Relaxed point defects in Ba2TaN3 (C2/c)

Each is one defect in a periodic cell, named by the atoms that it adds and removes. Nearby atoms may have rearranged, and its site needn't be the most stable one. Unless it was free, the lattice is the bulk crystal's, which may come from another functional.

N in place of one Ba atom (Ba23N37Ta12, charge -5), loosely relaxed in r2SCAN:
72
Lattice="-9.2574 -5.9267 0.0064 -9.2574 5.9267 0.0064 0.2657 0 -13.3006" pbc="T T T"
N -13.694 -1.095 -12.601
N -1.177 -0.894 -12.61
Ba -4.054 -1.47 -12.383
N -7.98 -0.864 -12.37
Ba -10.546 -1.075 -12.209
Ba -7.548 4.418 -12.175
Ba -7.153 -3.411 -11.761
N -10.382 -3.936 -11.463
N -6.883 1.849 -11.499
N -13.707 1.817 -11.376
Ba -4.233 2.342 -11.395
Ta -13.668 -0.031 -11.009
Ta -1.219 0.123 -11.024
Ta -7.4 0.097 -10.899
N -5.899 -0.874 -9.974
N -12.126 -0.556 -9.858
N -15.215 -0.466 -9.853
N -2.853 -0.118 -9.933
N -9.038 5.414 -9.818
N -8.905 0.103 -9.604
Ta -4.501 0.019 -8.887
Ta -16.767 0.061 -8.763
Ta -10.659 0.16 -8.731
Ba -13.719 2.383 -8.582
Ba -7.562 2.461 -8.593
Ba -10.398 -3.524 -8.546
N -4.849 1.864 -8.406
N -7.643 -4.007 -8.278
N -11.008 1.922 -8.081
Ba -10.698 4.59 -7.669
Ba -13.69 -1.376 -7.642
Ba -7.525 -1.333 -7.635
N -4.319 -1.017 -7.292
N -10.581 -1.044 -7.22
N -7.5 4.881 -7.197
N -10.517 -4.848 -6.016
N -13.907 1.006 -5.98
N -7.593 1.068 -5.911
Ba -4.591 1.334 -5.658
Ba -7.558 -4.605 -5.55
Ba -10.574 1.34 -5.528
N -7.269 -1.967 -4.998
N -13.636 -1.926 -4.881
N -10.697 4.066 -4.912
Ba -7.618 3.573 -4.764
Ba -10.856 -2.41 -4.665
Ba -4.364 -2.406 -4.701
Ta -7.488 -0.158 -4.417
Ta -13.762 -0.053 -4.409
Ta -1.424 0.013 -4.441
N -2.924 0.878 -3.458
N -5.908 0.294 -3.37
N -12.177 0.559 -3.436
N -9.106 -5.601 -3.314
N -9.091 -0.013 -3.289
N -15.285 0.315 -3.215
Ta -4.266 0.009 -2.274
Ta -16.864 -0.242 -2.151
Ta -10.759 -0.107 -2.218
Ba -7.935 -2.64 -2.079
N -3.674 -1.761 -2.038
Ba -13.827 -2.391 -1.783
N -7.592 3.794 -1.797
N -11.066 -1.917 -1.652
Ba -10.491 3.47 -1.619
Ba -10.65 -4.592 -0.912
Ba -7.483 0.946 -0.898
Ba -13.882 1.497 -0.95
N -10.61 0.996 -0.719
N -6.187 -2.443 -0.573
N -17.061 0.711 -0.555
N -4.375 1.026 -0.645

N in place of one Ba atom (Ba23N37Ta12, charge +2, atomic moments summing to 0.7 μB), loosely relaxed in r2SCAN:
72
Lattice="-9.2574 -5.9267 0.0064 -9.2574 5.9267 0.0064 0.2657 0 -13.3006" pbc="T T T"
N -5.412 1.962 -12.905
N -13.69 -0.772 -12.676
N -7.604 -1.176 -12.55
N -1.588 -0.969 -12.648
Ba -7.095 4.446 -12.274
Ba -10.559 -1.373 -12.219
Ba -4.289 -1.333 -12.193
N -6.309 1.606 -12.009
N -10.064 -4.111 -11.478
N -13.288 1.997 -11.492
Ba -7.385 -3.651 -11.365
Ba -10.607 2.415 -11.387
Ta -7.257 -0.009 -11.148
Ta -1.193 -0.003 -11.046
Ta -13.542 0.147 -11.032
N -8.889 0.267 -10.073
N -8.949 5.013 -10.078
N -5.97 -0.842 -9.964
N -12.01 -0.52 -9.965
N -15.178 -0.024 -9.919
N -2.791 -0.107 -9.847
Ta -16.875 -0.01 -8.885
Ta -4.497 0.032 -8.883
Ta -10.539 0.179 -8.879
Ba -10.793 -3.503 -8.643
Ba -13.682 2.356 -8.473
N -8.055 -4.132 -8.388
Ba -7.585 2.363 -8.401
N -10.937 1.957 -8.294
N -4.818 1.813 -8.233
Ba -7.594 -1.42 -7.676
Ba -13.739 -1.307 -7.691
Ba -10.657 4.665 -7.566
N -10.389 -0.988 -7.376
N -4.35 -1.036 -7.322
N -7.455 4.866 -7.297
N -13.932 1.065 -5.96
N -7.74 1.089 -5.958
N -1.655 1.073 -5.884
Ba -7.648 -4.599 -5.649
Ba -10.712 1.365 -5.596
Ba -4.526 1.378 -5.547
N -7.285 -1.888 -4.96
N -13.469 -1.874 -4.948
Ba -10.729 -2.333 -4.781
N -10.504 4.105 -4.793
Ba -4.529 -2.375 -4.721
Ba -7.648 3.61 -4.735
Ta -7.628 -0.075 -4.454
Ta -13.787 -0.054 -4.413
Ta -1.485 0.024 -4.312
N -9.214 -5.195 -3.268
N -9.256 0.049 -3.342
N -15.404 0.068 -3.292
N -6.152 0.58 -3.281
N -12.343 0.68 -3.275
N -3.098 0.262 -3.122
Ta -17.016 -0.058 -2.172
Ta -10.872 -0.068 -2.191
Ta -4.739 0.017 -2.095
Ba -7.731 -2.377 -1.897
N -4.914 -1.825 -1.766
Ba -10.892 3.614 -1.837
Ba -13.853 -2.27 -1.686
N -11.138 -1.894 -1.659
N -8.069 4.023 -1.693
Ba -7.952 1.381 -1.218
Ba -13.929 1.398 -0.99
Ba -10.674 -4.541 -0.892
N -10.622 1.064 -0.669
N -16.833 1.042 -0.626
N -5.092 1.094 -0.397

N in place of one Ba atom (Ba23N37Ta12, charge -2, atomic moments summing to 0.6 μB), loosely relaxed in r2SCAN:
72
Lattice="-9.2574 -5.9267 0.0064 -9.2574 5.9267 0.0064 0.2657 0 -13.3006" pbc="T T T"
N -13.663 -0.811 -12.705
N -7.601 -1.073 -12.601
N -1.469 -1.02 -12.648
Ba -4.348 -0.993 -12.32
Ba -10.625 -1.429 -12.21
Ba -7.217 4.503 -12.244
N -6.581 1.824 -11.713
N -10.012 -4.085 -11.546
N -13.431 2.027 -11.508
N -7.971 1.977 -11.53
Ba -7.341 -3.567 -11.402
Ba -10.621 2.416 -11.379
Ta -7.444 0.012 -11.077
Ta -1.173 0.035 -11.073
Ta -13.585 0.154 -11.087
N -12.08 -0.474 -9.957
N -15.205 -0.073 -9.972
N -8.978 5.131 -9.99
N -5.968 -0.662 -9.921
N -8.989 -0.311 -9.857
N -2.751 -0.071 -9.874
Ta -16.824 0.024 -8.861
Ta -4.455 0.09 -8.863
Ta -10.602 0.071 -8.799
Ba -10.674 -3.542 -8.64
Ba -7.492 2.347 -8.55
Ba -13.637 2.388 -8.547
N -7.914 -4.073 -8.36
N -10.808 1.937 -8.337
N -4.774 1.864 -8.217
Ba -7.535 -1.385 -7.685
Ba -13.718 -1.346 -7.717
Ba -10.604 4.621 -7.667
N -16.626 -1.08 -7.308
N -4.307 -1.057 -7.321
N -10.603 -1.059 -7.25
N -10.753 -4.863 -5.963
N -7.775 1.024 -6.01
N -13.881 1.062 -5.995
Ba -7.584 -4.605 -5.644
Ba -4.42 1.33 -5.639
Ba -10.613 1.38 -5.6
N -13.463 -1.877 -4.924
N -7.233 -1.896 -4.9
N -10.184 4.049 -4.928
Ba -4.522 -2.377 -4.783
Ba -10.725 -2.344 -4.771
Ba -7.455 3.534 -4.746
Ta -1.333 -0.065 -4.434
Ta -13.735 -0.037 -4.436
Ta -7.572 -0.049 -4.448
N -3.022 -0.073 -3.434
N -15.378 0.136 -3.354
N -6.137 0.793 -3.384
N -9.184 0.079 -3.303
N -12.266 0.707 -3.328
N -9.207 -5.195 -3.242
Ta -4.662 -0.051 -2.331
Ta -16.962 -0.033 -2.186
Ta -10.821 -0.042 -2.191
Ba -7.744 -2.387 -1.885
Ba -10.701 3.605 -1.835
N -11.112 -1.878 -1.685
N -5.071 -1.833 -1.72
N -7.958 4.035 -1.713
Ba -13.887 -2.336 -1.648
Ba -10.853 -4.587 -0.973
Ba -7.743 1.331 -1.026
Ba -13.886 1.455 -0.983
N -4.347 1.046 -0.85
N -10.658 1.088 -0.667
N -16.745 1.06 -0.648

N in place of one Ba atom (Ba23N37Ta12, charge -4, atomic moments summing to 0.7 μB), loosely relaxed in r2SCAN:
72
Lattice="-9.2574 -5.9267 0.0064 -9.2574 5.9267 0.0064 0.2657 0 -13.3006" pbc="T T T"
N -13.654 -1.101 -12.62
N -1.178 -0.904 -12.623
N -7.87 -1.067 -12.423
Ba -4.055 -1.495 -12.309
Ba -10.551 -1.121 -12.227
Ba -7.548 4.413 -12.188
N -10.316 -3.945 -11.462
N -13.865 1.842 -11.526
N -6.923 1.765 -11.499
Ba -7.353 -3.547 -11.409
Ba -4.279 2.317 -11.406
Ta -13.696 0.004 -11.064
Ta -1.205 0.113 -11.036
Ta -7.37 -0.023 -10.939
N -5.881 -0.926 -9.956
N -2.859 -0.12 -9.98
N -15.223 -0.481 -9.905
N -12.146 -0.424 -9.887
N -9.017 5.414 -9.831
N -8.881 -0.042 -9.662
Ta -4.478 -0.018 -8.878
Ta -16.744 0.024 -8.752
Ta -10.618 0.128 -8.76
Ba -7.59 2.391 -8.585
Ba -10.419 -3.567 -8.509
Ba -13.627 2.337 -8.549
N -4.849 1.817 -8.396
N -7.63 -4.024 -8.317
N -10.865 1.904 -8.105
Ba -13.668 -1.425 -7.669
Ba -7.469 -1.335 -7.566
Ba -10.633 4.584 -7.646
N -10.585 -1.089 -7.253
N -4.248 -1.076 -7.304
N -7.467 4.857 -7.189
N -10.65 -4.843 -5.987
N -13.892 0.987 -6.015
N -7.682 1.005 -5.921
Ba -4.468 1.28 -5.604
Ba -7.518 -4.564 -5.532
Ba -10.531 1.315 -5.537
N -13.504 -1.934 -4.9
N -10.426 4.022 -4.874
N -7.096 -1.899 -4.843
Ba -10.799 -2.386 -4.739
Ba -7.55 3.521 -4.707
Ba -4.263 -2.421 -4.644
Ta -13.739 -0.071 -4.441
Ta -1.385 -0.04 -4.41
Ta -7.446 -0.066 -4.343
N -3.047 0.247 -3.451
N -12.234 0.631 -3.402
N -9.118 -0.002 -3.286
N -15.323 0.196 -3.29
N -6.002 0.816 -3.329
N -9.155 -5.364 -3.228
Ta -10.798 -0.104 -2.241
Ta -4.673 -0.156 -2.088
Ta -16.896 -0.114 -2.13
Ba -8.055 -2.502 -1.877
Ba -13.929 -2.447 -1.862
N -3.775 -2.003 -1.905
N -11.073 -1.934 -1.712
Ba -10.558 3.473 -1.666
N -7.717 3.945 -1.693
N -5.926 -1.418 -1.225
Ba -10.86 -4.636 -0.979
Ba -13.931 1.453 -1.008
Ba -7.651 1.074 -0.877
N -10.603 0.958 -0.714
N -4.324 1.077 -0.655
N -16.809 0.953 -0.567

N in place of one Ta atom (Ba24N37Ta11, charge +2), loosely relaxed in r2SCAN:
72
Lattice="-9.2574 -5.9267 0.0064 -9.2574 5.9267 0.0064 0.2657 0 -13.3006" pbc="T T T"
N -10.583 4.798 -12.72
N -13.767 -1.081 -12.61
N -7.382 -1.043 -12.499
Ba -10.479 -1.358 -12.282
Ba -7.351 4.566 -12.285
Ba -4.25 -1.31 -12.228
N -10.045 -4.029 -11.663
N -13.304 1.832 -11.48
N -7.327 1.898 -11.495
Ba -7.365 -3.6 -11.445
Ba -10.491 2.336 -11.426
Ta -1.118 0.031 -11.184
Ba -4.282 2.18 -11.225
Ta -13.572 -0.029 -11.03
Ta -7.388 0.086 -10.958
N -2.773 0.043 -10.288
N -12.14 -0.854 -9.919
N -9.054 -0.176 -9.939
N -15.197 -0.143 -9.925
N -9.048 5.164 -9.884
N -5.848 -0.374 -9.703
Ta -16.825 0.011 -8.82
Ta -10.696 -0.009 -8.848
Ba -10.489 -3.566 -8.595
N -5.144 0.154 -8.638
Ba -13.778 2.346 -8.557
N -5.032 1.47 -8.525
Ba -7.912 2.436 -8.493
N -7.824 -4.05 -8.381
N -10.948 1.863 -8.402
Ba -1.764 -1.178 -7.852
N -4.654 -0.691 -7.766
Ba -13.809 -1.426 -7.624
Ba -7.595 -1.295 -7.595
N -16.591 -1.061 -7.254
N -10.472 -1.068 -7.279
N -1.681 1.064 -6.079
N -13.864 1.014 -6.017
N -7.695 1.084 -5.958
Ba -7.51 -4.559 -5.631
Ba -10.65 1.335 -5.646
Ba -4.532 1.365 -5.619
N -10.557 4.042 -5.052
N -13.428 -1.914 -4.914
N -7.142 -1.839 -4.89
Ba -7.69 3.602 -4.759
Ba -10.696 -2.373 -4.75
Ba -4.457 -2.46 -4.53
Ta -1.458 -0.048 -4.531
Ta -13.718 -0.064 -4.441
Ta -7.523 -0.007 -4.396
N -9.189 -5.329 -3.419
N -3.056 0.129 -3.378
N -15.347 0.113 -3.342
N -9.165 0.09 -3.307
N -12.277 0.719 -3.323
N -6.1 0.773 -3.256
Ta -16.971 -0.032 -2.237
Ta -10.802 -0.038 -2.215
Ta -4.628 -0.013 -2.187
Ba -7.662 -2.324 -1.859
Ba -10.734 3.569 -1.891
Ba -13.876 -2.374 -1.844
N -11.074 -1.874 -1.716
N -4.895 -1.878 -1.733
N -7.972 4.055 -1.723
Ba -10.78 -4.567 -1.084
Ba -13.878 1.32 -0.956
Ba -7.734 1.342 -0.947
N -7.564 -4.832 -0.704
N -10.615 1.041 -0.647
N -4.415 1.051 -0.621

N in place of one Ta atom (Ba24N37Ta11, charge +4), loosely relaxed in r2SCAN:
72
Lattice="-9.2574 -5.9267 0.0064 -9.2574 5.9267 0.0064 0.2657 0 -13.3006" pbc="T T T"
N -1.413 -1.057 -12.653
N -13.777 -1.1 -12.625
N -7.48 -1.025 -12.599
Ba -4.389 -1.487 -12.518
Ba -10.487 -1.29 -12.321
Ba -7.488 4.614 -12.301
N -10.487 -4.088 -11.516
Ba -7.616 -3.633 -11.452
N -13.276 1.801 -11.516
Ba -10.548 2.302 -11.478
Ba -4.353 2.274 -11.509
N -7.167 1.857 -11.447
Ta -13.6 -0.036 -11.05
Ta -1.453 -0.008 -11.091
Ta -7.277 0.008 -11.031
N -3.289 -0.306 -10.208
N -5.553 -0.664 -10.118
N -9.168 5.359 -9.951
N -12.125 -0.743 -9.908
N -8.91 -0.211 -9.907
N -15.232 -0.117 -9.929
N -4.338 -0.905 -9.71
Ta -10.596 0.001 -8.876
Ta -16.877 0.079 -8.86
Ba -13.693 2.309 -8.693
Ba -7.961 2.431 -8.581
Ba -10.485 -3.494 -8.539
N -7.842 -3.993 -8.389
N -10.793 1.888 -8.445
Ba -10.65 4.653 -7.661
Ba -7.547 -1.284 -7.627
Ba -13.793 -1.182 -7.542
N -10.403 -1.03 -7.286
N -4.162 0.021 -7.269
N -7.519 4.904 -7.302
N -4.461 -1.064 -7.15
N -1.774 1.09 -6.079
N -13.864 1.066 -6.009
N -7.574 1.167 -6.036
Ba -10.686 1.36 -5.665
Ba -7.487 -4.499 -5.644
Ba -4.546 1.735 -5.293
N -10.564 4.127 -4.968
N -13.31 -1.745 -4.854
N -7.135 -1.749 -4.93
Ba -10.579 -2.305 -4.718
Ba -7.774 3.659 -4.723
Ba -4.432 -2.424 -4.455
Ta -7.523 0.081 -4.451
Ta -1.499 0.053 -4.485
Ta -13.714 0.058 -4.379
N -9.22 -5.173 -3.43
N -9.21 0.177 -3.413
N -3.099 0.274 -3.353
N -15.372 0.174 -3.31
N -12.302 0.898 -3.278
N -6.157 0.905 -3.265
Ta -17.033 0.038 -2.237
Ta -10.812 0.053 -2.241
Ta -4.699 0.07 -2.217
Ba -7.738 -2.292 -1.947
Ba -10.776 3.596 -1.923
Ba -13.882 -2.285 -1.827
N -11.091 -1.788 -1.753
N -4.971 -1.807 -1.839
N -8.076 4.133 -1.754
Ba -10.849 -4.55 -1.015
Ba -13.951 1.316 -0.956
Ba -7.751 1.409 -0.97
N -7.647 -4.798 -0.673
N -10.576 1.094 -0.662
N -4.492 1.081 -0.62

N in place of one Ta atom (Ba24N37Ta11, charge -2), loosely relaxed in r2SCAN:
72
Lattice="-9.2574 -5.9267 0.0064 -9.2574 5.9267 0.0064 0.2657 0 -13.3006" pbc="T T T"
N -10.353 4.797 -12.853
N -7.803 -1.161 -12.795
N -13.729 -1.1 -12.611
Ba -4.455 -1.442 -12.387
Ba -10.668 -1.444 -12.252
Ba -7.353 4.447 -12.238
N -13.343 1.845 -11.603
N -10.611 -4.172 -11.462
N -7.087 1.723 -11.473
Ba -7.51 -3.618 -11.387
Ba -10.63 2.354 -11.424
Ta -7.527 -0.162 -11.152
Ta -1.251 -0.185 -11.18
Ta -13.621 0.015 -11.06
Ba -4.345 1.784 -11.017
N -2.789 -0.911 -10.349
N -6.17 -1.121 -10.225
N -15.25 -0.135 -9.981
N -8.984 5.176 -9.981
N -12.16 -0.641 -9.918
N -9.107 -0.267 -9.948
Ba -4.365 -2.812 -9.01
Ta -16.843 0.045 -8.843
Ta -10.669 0.067 -8.829
Ba -7.833 2.387 -8.591
Ba -10.68 -3.555 -8.535
N -7.955 -4.046 -8.379
N -10.706 1.953 -8.396
N -4.348 1.723 -8.193
N -3.738 0.559 -7.951
Ba -7.515 -1.276 -7.767
Ba -10.742 4.804 -7.716
Ba -13.78 -1.229 -7.625
N -16.644 -1.044 -7.273
N -4.299 -0.475 -7.332
N -10.55 -0.995 -7.243
N -7.749 1.134 -5.977
N -10.712 -4.76 -5.914
N -13.896 1.146 -5.948
Ba -10.658 1.425 -5.652
Ba -7.592 -4.523 -5.649
Ba -4.557 1.519 -5.469
N -7.232 -1.826 -4.994
N -10.378 4.117 -4.954
N -13.472 -1.794 -4.92
Ba -10.73 -2.28 -4.777
Ba -4.524 -2.269 -4.834
Ba -7.639 3.625 -4.779
Ta -7.595 -0.009 -4.455
Ta -13.754 0.043 -4.404
Ta -1.403 0.019 -4.413
N -3.081 0.166 -3.372
N -9.218 0.07 -3.332
N -15.384 0.193 -3.299
N -12.271 0.765 -3.317
N -6.168 0.751 -3.307
N -9.22 -5.239 -3.226
Ta -4.691 -0.06 -2.256
Ta -16.972 -0.044 -2.159
Ta -10.844 -0.042 -2.204
Ba -7.76 -2.416 -1.935
N -4.988 -1.923 -1.877
Ba -10.687 3.555 -1.916
N -7.888 4.006 -1.756
Ba -13.942 -2.381 -1.736
N -11.192 -1.876 -1.734
Ba -10.905 -4.607 -0.967
Ba -13.9 1.332 -1.008
Ba -7.76 1.289 -0.967
N -4.511 0.949 -0.658
N -10.686 1.066 -0.663
N -16.776 1.04 -0.603

N in place of one Ta atom (Ba24N37Ta11, charge -4), loosely relaxed in r2SCAN:
72
Lattice="-9.2574 -5.9267 0.0064 -9.2574 5.9267 0.0064 0.2657 0 -13.3006" pbc="T T T"
N -10.383 4.821 -12.883
N -7.908 -1.157 -12.825
N -13.736 -0.979 -12.673
Ba -4.305 -1.392 -12.484
Ba -10.704 -1.499 -12.24
Ba -7.242 4.405 -12.239
N -13.284 1.885 -11.635
N -7.168 1.68 -11.516
N -10.428 -4.16 -11.408
Ba -7.441 -3.595 -11.439
Ba -10.517 2.36 -11.413
Ta -7.555 -0.197 -11.176
Ta -1.155 -0.178 -11.19
Ta -13.581 0.066 -11.089
N -6.07 -1.13 -10.404
Ba -4.456 1.307 -10.436
N -2.697 -0.857 -10.318
N -12.126 -0.627 -9.951
N -15.214 -0.058 -10.005
N -8.912 5.098 -10.018
N -9.094 -0.348 -9.911
Ba -4.345 -2.8 -9.069
Ta -16.819 0.067 -8.883
Ta -10.668 0.082 -8.824
Ba -10.418 -3.402 -8.613
Ba -7.733 2.415 -8.472
N -7.933 -4.018 -8.441
N -10.771 1.971 -8.427
N -4.379 0.298 -7.967
N -5.47 1.227 -8.019
Ba -7.233 -1.022 -7.713
Ba -1.59 -1.046 -7.738
Ba -13.754 -1.085 -7.578
N -16.586 -0.953 -7.288
N -10.689 -0.972 -7.229
N -4.473 -0.796 -7.064
N -10.719 -4.735 -5.961
N -13.931 1.097 -5.933
N -8.018 1.132 -5.903
Ba -7.529 -4.491 -5.702
Ba -10.679 1.496 -5.665
Ba -4.372 1.491 -5.636
N -7.365 -1.806 -4.955
N -10.219 4.153 -4.986
Ba -4.578 -2.219 -4.925
N -13.389 -1.763 -4.865
Ba -10.644 -2.234 -4.794
Ba -7.501 3.612 -4.823
Ta -7.621 0.028 -4.42
Ta -1.334 0.028 -4.447
Ta -13.709 0.056 -4.361
N -6.095 0.838 -3.423
N -9.172 -5.171 -3.259
N -2.96 0.063 -3.325
N -15.34 0.161 -3.256
N -12.219 0.837 -3.306
N -9.165 0.085 -3.193
Ta -4.67 -0.045 -2.344
Ta -16.961 -0.04 -2.17
Ta -10.838 -0.02 -2.161
Ba -7.801 -2.412 -1.959
Ba -10.658 3.548 -1.959
N -5.079 -1.872 -1.881
Ba -13.941 -2.385 -1.756
N -7.903 4.008 -1.763
N -11.218 -1.862 -1.719
Ba -10.905 -4.603 -0.999
Ba -7.707 1.272 -0.966
Ba -13.888 1.382 -1.015
N -4.466 0.964 -0.763
N -16.766 1.037 -0.616
N -10.695 1.089 -0.626

N in place of one Ta atom (Ba24N37Ta11, charge -6), loosely relaxed in r2SCAN:
72
Lattice="-9.2574 -5.9267 0.0064 -9.2574 5.9267 0.0064 0.2657 0 -13.3006" pbc="T T T"
N -7.882 -1.084 -12.808
N -1.468 -1.084 -12.682
N -13.755 -0.992 -12.7
Ba -10.644 -1.511 -12.269
Ba -4.269 -1.195 -12.311
Ba -7.303 4.521 -12.245
N -9.815 -4.073 -11.706
N -7.528 1.849 -11.555
N -13.321 1.9 -11.617
Ba -7.216 -3.476 -11.462
Ba -10.537 2.364 -11.445
Ta -7.642 -0.058 -11.174
Ta -13.578 0.048 -11.118
Ta -1.106 0.097 -11.135
N -6.045 -0.69 -10.365
Ba -4.774 1.872 -10.391
N -12.141 -0.732 -10.005
N -15.197 -0.122 -10.033
N -8.933 5.157 -10.022
N -9.125 -0.402 -9.891
N -2.471 0.343 -9.824
Ta -16.798 0.104 -8.904
Ta -10.729 -0.023 -8.817
Ba -10.289 -3.377 -8.706
N -3.071 0.873 -8.728
Ba -8.074 2.586 -8.589
N -7.67 -3.943 -8.469
Ba -13.743 2.353 -8.475
N -10.967 1.844 -8.438
N -5.722 2.371 -8.073
Ba -7.033 -1.061 -7.773
Ba -13.834 -1.337 -7.67
Ba -1.714 -1.173 -7.7
N -16.666 -0.851 -7.287
N -10.767 -1.046 -7.207
N -4.39 -1.602 -6.945
Ba -4.3 1.073 -6.422
N -13.948 0.966 -5.959
N -7.998 0.957 -5.967
N -10.624 -4.854 -5.898
Ba -7.596 -4.56 -5.687
Ba -10.674 1.44 -5.649
Ba -7.224 3.419 -5.057
N -7.357 -1.926 -4.851
N -10.074 4.044 -4.895
Ba -10.807 -2.382 -4.829
N -13.51 -1.927 -4.837
Ba -4.61 -2.504 -4.683
Ta -13.743 -0.079 -4.404
Ta -7.633 -0.077 -4.425
Ta -1.304 -0.098 -4.398
N -6.128 0.757 -3.427
N -2.941 -0.158 -3.272
N -15.376 0.103 -3.321
N -12.257 0.73 -3.341
N -9.224 -5.201 -3.174
N -9.2 0.057 -3.218
Ta -4.686 -0.079 -2.33
Ta -16.965 -0.088 -2.188
Ta -10.864 -0.067 -2.188
Ba -7.833 -2.43 -1.898
Ba -10.661 3.559 -1.887
Ba -13.961 -2.397 -1.803
N -11.214 -1.912 -1.733
N -5.151 -1.835 -1.673
N -7.953 3.995 -1.662
Ba -10.91 -4.627 -1.028
Ba -7.746 1.27 -1.019
Ba -13.904 1.404 -1.017
N -4.467 1.035 -0.817
N -16.681 1.007 -0.667
N -10.749 1.06 -0.654

N in place of one Ta atom (Ba24N37Ta11, charge +3, atomic moments summing to 0.6 μB), loosely relaxed in r2SCAN:
72
Lattice="-9.2574 -5.9267 0.0064 -9.2574 5.9267 0.0064 0.2657 0 -13.3006" pbc="T T T"
N -13.765 -1.074 -12.654
N -7.461 -0.984 -12.563
N -10.615 4.889 -12.65
Ba -4.37 -1.453 -12.493
Ba -10.462 -1.3 -12.306
Ba -7.495 4.622 -12.309
N -10.324 -4.062 -11.555
Ba -7.523 -3.603 -11.466
N -13.319 1.823 -11.529
N -7.219 1.902 -11.466
Ba -10.559 2.341 -11.475
Ba -4.388 2.299 -11.517
Ta -13.602 -0.027 -11.07
Ta -1.381 0.039 -11.105
Ta -7.27 0.062 -11
N -3.247 -0.103 -10.31
N -5.488 -0.457 -10.123
N -15.246 -0.151 -9.969
N -12.115 -0.723 -9.938
N -8.902 -0.186 -9.882
N -9.196 5.322 -9.887
N -4.273 -0.62 -9.678
Ta -10.605 0.017 -8.869
Ta -16.863 0.06 -8.857
Ba -13.749 2.285 -8.661
Ba -10.397 -3.471 -8.544
Ba -8.069 2.5 -8.543
N -7.769 -3.998 -8.408
N -10.828 1.898 -8.439
Ba -1.729 -1.19 -7.694
Ba -13.783 -1.256 -7.567
Ba -7.475 -1.205 -7.589
N -16.655 -1.016 -7.297
N -10.461 -1.011 -7.278
N -4.528 -0.431 -7.253
N -4.648 -1.559 -6.931
N -1.674 1.133 -6.061
N -13.845 0.982 -6.041
N -7.648 1.155 -6.025
Ba -10.696 1.398 -5.654
Ba -7.496 -4.505 -5.647
Ba -4.507 1.589 -5.438
N -10.492 4.134 -5.009
N -13.381 -1.836 -4.862
N -7.289 -1.759 -4.845
Ba -7.716 3.662 -4.763
Ba -10.572 -2.301 -4.736
Ta -1.455 0.046 -4.498
Ba -4.481 -2.524 -4.4
Ta -13.719 -0.01 -4.407
Ta -7.553 0.099 -4.418
N -9.206 -5.185 -3.395
N -3.076 0.22 -3.374
N -15.367 0.196 -3.34
N -9.197 0.285 -3.343
N -12.305 0.823 -3.299
N -6.118 0.897 -3.296
Ta -17.002 0.038 -2.237
Ta -10.809 0.06 -2.224
Ta -4.677 0.068 -2.231
Ba -13.863 -2.3 -1.877
Ba -7.766 -2.295 -1.93
Ba -10.713 3.619 -1.922
N -11.022 -1.794 -1.75
N -4.993 -1.789 -1.806
N -8.028 4.127 -1.756
Ba -10.816 -4.53 -1.047
Ba -13.935 1.332 -0.975
Ba -7.746 1.421 -0.981
N -7.598 -4.803 -0.675
N -10.625 1.114 -0.642
N -4.467 1.108 -0.644

N in place of one Ta atom (Ba24N37Ta11, charge +1, atomic moments summing to 0.7 μB), loosely relaxed in r2SCAN:
72
Lattice="-9.2574 -5.9267 0.0064 -9.2574 5.9267 0.0064 0.2657 0 -13.3006" pbc="T T T"
N -10.563 4.805 -12.744
N -13.739 -1.099 -12.61
N -7.414 -1.024 -12.503
Ba -10.483 -1.347 -12.286
Ba -7.355 4.566 -12.287
Ba -4.243 -1.338 -12.173
N -10.112 -4.01 -11.651
Ba -7.442 -3.602 -11.454
N -13.255 1.81 -11.486
N -7.303 1.892 -11.479
Ba -10.498 2.368 -11.434
Ba -4.204 2.154 -11.278
Ta -1.137 0.027 -11.193
Ta -13.563 -0.045 -11.035
Ta -7.388 0.081 -10.956
N -2.763 -0.033 -10.251
N -12.144 -0.867 -9.903
N -9.047 -0.177 -9.927
N -15.188 -0.134 -9.918
N -9.034 5.17 -9.904
N -5.847 -0.465 -9.708
Ta -16.828 0.019 -8.831
Ta -10.696 -0.005 -8.85
Ba -10.523 -3.57 -8.651
N -5.178 0.07 -8.653
Ba -13.772 2.348 -8.604
N -5.081 1.363 -8.498
Ba -7.953 2.452 -8.505
N -7.834 -4.042 -8.385
N -10.948 1.869 -8.409
Ba -1.757 -1.177 -7.875
N -4.671 -0.719 -7.759
Ba -13.814 -1.404 -7.613
Ba -7.629 -1.307 -7.591
N -16.596 -1.06 -7.263
N -10.475 -1.048 -7.273
N -1.696 1.075 -6.069
N -13.849 1.017 -6.031
N -7.69 1.095 -5.956
Ba -7.517 -4.554 -5.631
Ba -10.657 1.357 -5.641
Ba -4.532 1.388 -5.562
N -10.556 4.055 -5.047
N -13.444 -1.907 -4.898
N -7.159 -1.838 -4.883
Ba -7.691 3.608 -4.756
Ba -10.684 -2.362 -4.747
Ba -4.457 -2.456 -4.513
Ta -1.462 -0.037 -4.523
Ta -13.714 -0.049 -4.44
Ta -7.525 -0.001 -4.396
N -9.185 -5.33 -3.415
N -3.061 0.14 -3.375
N -15.34 0.178 -3.359
N -9.163 0.115 -3.315
N -12.273 0.734 -3.333
N -6.092 0.757 -3.252
Ta -16.952 -0.023 -2.242
Ta -10.797 -0.018 -2.223
Ta -4.621 -0.018 -2.168
Ba -7.643 -2.324 -1.861
Ba -10.706 3.591 -1.861
Ba -13.872 -2.368 -1.829
N -7.901 4.055 -1.762
N -11.072 -1.855 -1.737
N -4.9 -1.88 -1.732
Ba -10.768 -4.559 -1.066
Ba -13.867 1.33 -0.957
Ba -7.723 1.346 -0.948
N -7.551 -4.837 -0.7
N -10.604 1.055 -0.655
N -4.428 1.052 -0.599
